Relaxed structures: Fm-3m PbTe(100) on I-4 Cu2ZnSnS4(100)

5 cells of PbTe(100) on 2 of Cu2ZnSnS4(100), with [031] along [001]; the film is strained by +4.9% and +4.7% in the plane and −0.8% along its normal. The learned potential PET-MAD placed the film on the substrate, for up to three pairs of terminations. DFT then relaxed up to 6 Å on each side of the interface, with the rest of the substrate held and the rest of the film rigid, and the same atoms of each slab alone.

The interface (36 Cu, 35 Pb, 72 S, 18 Sn, 35 Te and 18 Zn atoms), relaxed in r2SCAN+rVV10:
214
Lattice="0 10.7689 0 -10.7916 0 0 0 0 60.48" pbc="T T F"
S -8.949 4.797 7.062
S -3.553 4.797 7.062
S -7.422 6.274 7.166
S -2.027 6.274 7.166
Sn -8.668 8.341 8.276
Sn -3.272 8.341 8.276
Zn -5.405 5.524 8.452
Zn -0.009 5.524 8.452
Cu -8.528 3.329 8.651
Cu -3.132 3.329 8.651
Cu -10.445 10.395 9.041
Cu -5.049 10.395 9.041
S -9.293 1.409 9.584
S -3.897 1.409 9.584
S -6.723 4.079 9.737
S -1.327 4.079 9.737
S -6.783 9.297 9.749
S -1.387 9.297 9.749
S -9.54 6.74 9.96
S -4.144 6.74 9.96
Zn -8.018 10.751 11.048
Zn -2.622 10.751 11.048
Sn -10.755 2.68 11.139
Sn -5.36 2.68 11.139
Cu -8.086 5.37 11.055
Cu -2.69 5.37 11.055
Cu -5.447 8.118 11.202
Cu -0.051 8.118 11.202
S -6.726 6.667 12.407
S -1.33 6.667 12.407
S -9.498 9.521 12.417
S -4.102 9.521 12.417
S -6.78 1.289 12.533
S -1.385 1.289 12.533
S -9.333 4.083 12.515
S -3.938 4.083 12.515
Cu -5.396 0 13.812
Cu 0 0 13.812
Cu -8.094 2.692 13.812
Cu -2.698 2.692 13.812
Zn -5.396 5.385 13.812
Zn 0 5.385 13.812
Sn -8.094 8.077 13.812
Sn -2.698 8.077 13.812
S -9.399 1.3 15.083
S -4.003 1.3 15.083
S -6.823 4.085 15.117
S -1.428 4.085 15.117
S -9.486 6.684 15.24
S -4.091 6.684 15.24
S -6.666 9.469 15.205
S -1.27 9.469 15.205
Zn -8.094 0 16.51
Zn -2.698 0 16.51
Sn -5.396 2.692 16.51
Sn 0 2.692 16.51
Cu -8.094 5.385 16.51
Cu -2.698 5.385 16.51
Cu -5.396 8.077 16.51
Cu 0 8.077 16.51
S -6.701 6.684 17.78
S -1.305 6.684 17.78
S -9.521 9.469 17.815
S -4.125 9.469 17.815
S -6.789 1.3 17.937
S -1.393 1.3 17.937
S -9.364 4.085 17.903
S -3.968 4.085 17.903
Cu -5.396 0 19.208
Cu 0 0 19.208
Cu -8.094 2.692 19.208
Cu -2.698 2.692 19.208
Zn -5.396 5.385 19.208
Zn 0 5.385 19.208
Sn -8.094 8.077 19.208
Sn -2.698 8.077 19.208
S -9.399 1.3 20.478
S -4.003 1.3 20.478
S -6.823 4.085 20.513
S -1.428 4.085 20.513
S -9.486 6.684 20.635
S -4.091 6.684 20.635
S -6.666 9.469 20.601
S -1.27 9.469 20.601
Zn -8.094 0 21.906
Zn -2.698 0 21.906
Sn -5.396 2.692 21.906
Sn 0 2.692 21.906
Cu -8.094 5.385 21.906
Cu -2.698 5.385 21.906
Cu -5.396 8.077 21.906
Cu 0 8.077 21.906
S -6.701 6.684 23.176
S -1.305 6.684 23.176
S -9.521 9.469 23.211
S -4.125 9.469 23.211
S -6.789 1.3 23.333
S -1.393 1.3 23.333
S -9.364 4.085 23.299
S -3.968 4.085 23.299
Cu -5.396 0 24.604
Cu 0 0 24.604
Cu -8.094 2.692 24.604
Cu -2.698 2.692 24.604
Zn -5.396 5.385 24.604
Zn 0 5.385 24.604
Sn -8.094 8.077 24.604
Sn -2.698 8.077 24.604
S -9.436 1.332 25.861
S -4.033 1.332 25.861
S -6.825 4.077 25.918
S -1.412 4.069 25.916
S -9.475 6.672 26.027
S -4.079 6.685 26.02
S -6.666 9.475 25.989
S -1.273 9.475 25.995
Cu -2.644 5.437 27.301
Cu -5.393 8.061 27.321
Cu -0.007 8.05 27.321
Zn -8.176 10.762 27.265
Zn -2.781 10.768 27.278
Sn -10.782 2.705 27.374
Sn -5.385 2.714 27.357
Cu -8.089 5.392 27.351
S -6.681 6.684 28.552
S -1.267 6.674 28.59
S -9.434 9.375 28.576
S -4.034 9.381 28.581
S -6.882 1.302 28.738
S -3.945 4.177 28.662
S -1.493 1.315 28.779
S -9.357 4.12 28.76
Cu -5.845 10.259 29.43
Cu -0.44 10.269 29.424
Cu -7.671 3.172 29.796
Cu -2.349 3.15 29.771
Zn -10.698 5.564 30.142
Zn -5.291 5.604 30.087
Sn -7.63 8.425 30.126
Sn -2.212 8.442 30.147
S -6.26 3.883 31.241
S -9.154 6.868 31.279
S -3.978 7.104 31.282
S -1.326 4.211 31.38
Pb -0.606 2.131 33.029
Pb -2.781 5.807 33.441
Te -7.731 0.041 33.715
Te -3.613 2.171 33.791
Te -1.383 8.62 33.768
Pb -6.822 3.534 33.881
Pb -9.129 7.853 33.889
Pb -4.743 9.924 33.898
Te -5.893 6.525 34.042
Te -9.831 4.513 34.109
Pb -8.014 0.025 36.858
Pb -3.578 2.14 36.916
Pb -1.534 8.533 36.871
Te -0.223 1.105 36.996
Te -2.366 5.414 37.046
Te -4.509 9.74 36.974
Pb -10.307 4.129 37.077
Pb -5.969 6.362 37.05
Te -8.852 7.647 37.138
Te -6.608 3.24 37.153
Te -7.711 0.096 40.257
Pb -0.157 1.173 40.257
Te -3.395 2.25 40.257
Pb -6.632 3.327 40.257
Te -9.87 4.404 40.257
Pb -2.315 5.481 40.257
Te -5.553 6.558 40.257
Pb -8.79 7.634 40.257
Te -1.236 8.711 40.257
Pb -4.474 9.788 40.257
Pb -7.711 0.096 43.484
Te -0.157 1.173 43.484
Pb -3.395 2.25 43.484
Te -6.632 3.327 43.484
Pb -9.87 4.404 43.484
Te -2.315 5.481 43.484
Pb -5.553 6.558 43.484
Te -8.79 7.634 43.484
Pb -1.236 8.711 43.484
Te -4.474 9.788 43.484
Te -7.711 0.096 46.711
Pb -0.157 1.173 46.711
Te -3.395 2.25 46.711
Pb -6.632 3.327 46.711
Te -9.87 4.404 46.711
Pb -2.315 5.481 46.711
Te -5.553 6.558 46.711
Pb -8.79 7.634 46.711
Te -1.236 8.711 46.711
Pb -4.474 9.788 46.711
Te -0.171 1.162 50.087
Te -6.646 3.316 50.087
Te -2.33 5.47 50.087
Te -8.805 7.624 50.087
Te -4.488 9.777 50.087
Pb -7.685 0.096 50.159
Pb -3.369 2.25 50.159
Pb -9.844 4.404 50.159
Pb -5.527 6.558 50.159
Pb -1.21 8.711 50.159
Pb -0.154 1.181 53.109
Pb -6.629 3.334 53.109
Pb -2.312 5.488 53.109
Pb -8.787 7.642 53.109
Pb -4.47 9.796 53.109
Te -7.708 0.082 53.232
Te -3.391 2.235 53.232
Te -9.866 4.389 53.232
Te -5.55 6.543 53.232
Te -1.233 8.697 53.232

The strained slab of Fm-3m PbTe(100) alone (35 Pb and 35 Te atoms), relaxed in r2SCAN+rVV10:
70
Lattice="0 10.7689 0 -10.7916 0 0 0 0 33.6" pbc="T T F"
Te -7.53 0.205 7.066
Te -3.214 2.358 7.064
Te -9.69 4.515 7.065
Te -5.372 6.668 7.067
Te -1.057 8.822 7.065
Pb -0.305 1.132 7.185
Pb -6.781 3.286 7.183
Pb -2.465 5.438 7.183
Pb -8.938 7.592 7.186
Pb -4.624 9.744 7.184
Pb -7.721 0.095 10.166
Te -0.006 1.279 10.216
Pb -3.405 2.249 10.165
Te -6.482 3.432 10.216
Pb -9.88 4.404 10.165
Te -2.165 5.587 10.216
Pb -5.564 6.557 10.165
Te -8.64 7.741 10.216
Pb -1.247 8.711 10.166
Te -4.322 9.893 10.216
Te -7.698 0.133 13.561
Pb -0.143 1.209 13.561
Te -3.381 2.286 13.561
Pb -6.619 3.363 13.561
Te -9.856 4.44 13.561
Pb -2.302 5.517 13.561
Te -5.539 6.594 13.561
Pb -8.777 7.671 13.561
Te -1.223 8.748 13.561
Pb -4.46 9.825 13.561
Pb -7.698 0.133 16.788
Te -0.143 1.209 16.788
Pb -3.381 2.286 16.788
Te -6.619 3.363 16.788
Pb -9.856 4.44 16.788
Te -2.302 5.517 16.788
Pb -5.539 6.594 16.788
Te -8.777 7.671 16.788
Pb -1.223 8.748 16.788
Te -4.46 9.825 16.788
Te -7.698 0.133 20.015
Pb -0.143 1.209 20.015
Te -3.381 2.286 20.015
Pb -6.619 3.363 20.015
Te -9.856 4.44 20.015
Pb -2.302 5.517 20.015
Te -5.539 6.594 20.015
Pb -8.777 7.671 20.015
Te -1.223 8.748 20.015
Pb -4.46 9.825 20.015
Te -0.158 1.199 23.391
Te -6.633 3.353 23.391
Te -2.316 5.506 23.391
Te -8.791 7.66 23.391
Te -4.474 9.814 23.391
Pb -7.672 0.132 23.463
Pb -3.355 2.286 23.463
Pb -9.83 4.44 23.463
Pb -5.513 6.594 23.463
Pb -1.197 8.748 23.463
Pb -0.14 1.217 26.413
Pb -6.615 3.371 26.413
Pb -2.299 5.524 26.413
Pb -8.774 7.678 26.413
Pb -4.457 9.832 26.413
Te -7.694 0.118 26.536
Te -3.378 2.272 26.536
Te -9.853 4.425 26.536
Te -5.536 6.579 26.536
Te -1.219 8.733 26.536

The interface (36 Cu, 35 Pb, 72 S, 18 Sn, 35 Te and 18 Zn atoms), relaxed in r2SCAN+rVV10:
214
Lattice="0 10.7689 0 -10.7916 0 0 0 0 60.48" pbc="T T F"
S -6.854 6.584 6.939
S -1.458 6.584 6.939
S -9.363 9.623 6.874
S -3.967 9.623 6.874
Sn -8.13 8.156 8.187
Sn -2.735 8.156 8.187
Zn -5.644 5.97 8.638
Zn -0.248 5.97 8.638
Cu -10.537 10.191 8.58
Cu -5.141 10.191 8.58
Cu -8.105 2.675 9.406
Cu -2.709 2.675 9.406
S -9.551 1.166 9.732
S -4.156 1.166 9.732
S -6.653 4.163 9.784
S -1.258 4.163 9.784
S -9.369 6.748 9.882
S -3.973 6.748 9.882
S -6.733 9.38 9.862
S -1.338 9.38 9.862
Cu -10.773 8.05 11.143
Cu -5.377 8.05 11.143
Sn -10.763 2.676 11.247
Sn -5.367 2.676 11.247
Cu -8.063 5.372 11.159
Cu -2.667 5.372 11.159
Zn -8.083 10.719 11.156
Zn -2.687 10.719 11.156
S -6.69 6.687 12.459
S -1.294 6.687 12.459
S -9.53 9.462 12.497
S -4.134 9.462 12.497
S -6.816 1.28 12.621
S -1.42 1.28 12.621
S -9.329 4.11 12.593
S -3.933 4.11 12.593
Cu -5.396 0 13.885
Cu 0 0 13.885
Cu -8.094 2.692 13.885
Cu -2.698 2.692 13.885
Zn -5.396 5.385 13.885
Zn 0 5.385 13.885
Sn -8.094 8.077 13.885
Sn -2.698 8.077 13.885
S -9.399 1.3 15.155
S -4.003 1.3 15.155
S -6.823 4.085 15.19
S -1.428 4.085 15.19
S -9.486 6.684 15.312
S -4.091 6.684 15.312
S -6.666 9.469 15.278
S -1.27 9.469 15.278
Zn -8.094 0 16.583
Zn -2.698 0 16.583
Sn -5.396 2.692 16.583
Sn 0 2.692 16.583
Cu -8.094 5.385 16.583
Cu -2.698 5.385 16.583
Cu -5.396 8.077 16.583
Cu 0 8.077 16.583
S -6.701 6.684 17.853
S -1.305 6.684 17.853
S -9.521 9.469 17.888
S -4.125 9.469 17.888
S -6.789 1.3 18.01
S -1.393 1.3 18.01
S -9.364 4.085 17.976
S -3.968 4.085 17.976
Cu -5.396 0 19.281
Cu 0 0 19.281
Cu -8.094 2.692 19.281
Cu -2.698 2.692 19.281
Zn -5.396 5.385 19.281
Zn 0 5.385 19.281
Sn -8.094 8.077 19.281
Sn -2.698 8.077 19.281
S -9.399 1.3 20.551
S -4.003 1.3 20.551
S -6.823 4.085 20.586
S -1.428 4.085 20.586
S -9.486 6.684 20.708
S -4.091 6.684 20.708
S -6.666 9.469 20.674
S -1.27 9.469 20.674
Zn -8.094 0 21.979
Zn -2.698 0 21.979
Sn -5.396 2.692 21.979
Sn 0 2.692 21.979
Cu -8.094 5.385 21.979
Cu -2.698 5.385 21.979
Cu -5.396 8.077 21.979
Cu 0 8.077 21.979
S -6.701 6.684 23.249
S -1.305 6.684 23.249
S -9.521 9.469 23.284
S -4.125 9.469 23.284
S -6.789 1.3 23.406
S -1.393 1.3 23.406
S -9.364 4.085 23.371
S -3.968 4.085 23.371
Cu -5.396 0 24.677
Cu 0 0 24.677
Cu -8.094 2.692 24.677
Cu -2.698 2.692 24.677
Zn -5.396 5.385 24.677
Zn 0 5.385 24.677
Sn -8.094 8.077 24.677
Sn -2.698 8.077 24.677
S -9.359 1.27 25.929
S -4.024 1.323 25.965
S -6.862 4.106 25.974
S -1.424 4.079 25.986
S -9.473 6.658 26.11
S -4.108 6.678 26.097
S -6.66 9.476 26.071
S -1.256 9.479 26.051
Sn -10.727 2.691 27.333
Zn -8.049 0.026 27.42
Zn -2.693 0.007 27.36
Sn -5.51 2.664 27.381
Cu -8.169 5.3 27.441
Cu -2.767 5.303 27.373
Cu -5.428 8.048 27.394
Cu -10.771 8.085 27.355
S -1.368 6.707 28.521
S -6.821 6.721 28.647
S -9.426 9.415 28.646
S -4.069 9.425 28.607
S -1.241 1.225 28.807
S -4.171 4.162 28.793
S -9.307 3.917 28.902
S -6.873 1.37 28.96
Cu -2.679 2.726 29.206
Zn -10.484 5.719 29.635
Cu -5.691 10.446 29.715
Zn -5.146 5.997 29.909
Cu -0.182 10.282 29.894
Sn -2.581 8.168 30.14
Sn -8.075 8.139 30.269
Cu -8.221 2.534 30.447
S -9.6 6.719 31.404
S -3.75 6.588 31.482
S -6.451 9.344 31.474
S -1.532 9.765 31.501
Te -8.384 2.474 32.942
Pb -7.232 10.528 33.963
Te -3.824 0.338 34.115
Pb -0.797 1.659 34.1
Te -1.739 4.583 34.082
Pb -4.776 3.857 34.211
Te -6.046 6.677 34.205
Pb -2.432 8.317 34.165
Pb -9.014 5.917 34.27
Te -10.064 8.925 34.267
Pb -3.85 0.521 37.204
Te -0.492 1.434 37.203
Pb -1.581 4.842 37.221
Pb -5.836 7.063 37.248
Te -4.934 3.531 37.272
Te -2.709 7.862 37.271
Pb -10.091 9.241 37.289
Te -6.973 10.085 37.33
Te -9.247 5.649 37.386
Pb -8.127 2.68 37.481
Te -3.794 0.369 40.571
Pb -0.557 1.446 40.571
Te -8.111 2.523 40.571
Pb -4.873 3.599 40.571
Te -1.636 4.676 40.571
Pb -9.19 5.753 40.571
Te -5.952 6.83 40.571
Pb -2.715 7.907 40.571
Te -10.269 8.984 40.571
Pb -7.032 10.061 40.571
Pb -3.794 0.369 43.798
Te -0.557 1.446 43.798
Pb -8.111 2.523 43.798
Te -4.873 3.599 43.798
Pb -1.636 4.676 43.798
Te -9.19 5.753 43.798
Pb -5.952 6.83 43.798
Te -2.715 7.907 43.798
Pb -10.269 8.984 43.798
Te -7.032 10.061 43.798
Te -3.794 0.369 47.024
Pb -0.557 1.446 47.024
Te -8.111 2.523 47.024
Pb -4.873 3.599 47.024
Te -1.636 4.676 47.024
Pb -9.19 5.753 47.024
Te -5.952 6.83 47.024
Pb -2.715 7.907 47.024
Te -10.269 8.984 47.024
Pb -7.032 10.061 47.024
Te -0.543 1.435 50.401
Te -4.859 3.589 50.401
Te -9.176 5.743 50.401
Te -2.701 7.896 50.401
Te -7.018 10.05 50.401
Pb -3.82 0.369 50.473
Pb -8.137 2.522 50.473
Pb -1.662 4.676 50.473
Pb -5.979 6.83 50.473
Pb -10.295 8.984 50.473
Pb -0.56 1.453 53.423
Pb -4.877 3.607 53.423
Pb -9.193 5.761 53.423
Pb -2.718 7.915 53.423
Pb -7.035 10.068 53.423
Te -3.798 0.354 53.546
Te -8.114 2.508 53.546
Te -1.639 4.662 53.546
Te -5.956 6.816 53.546
Te -10.272 8.969 53.546
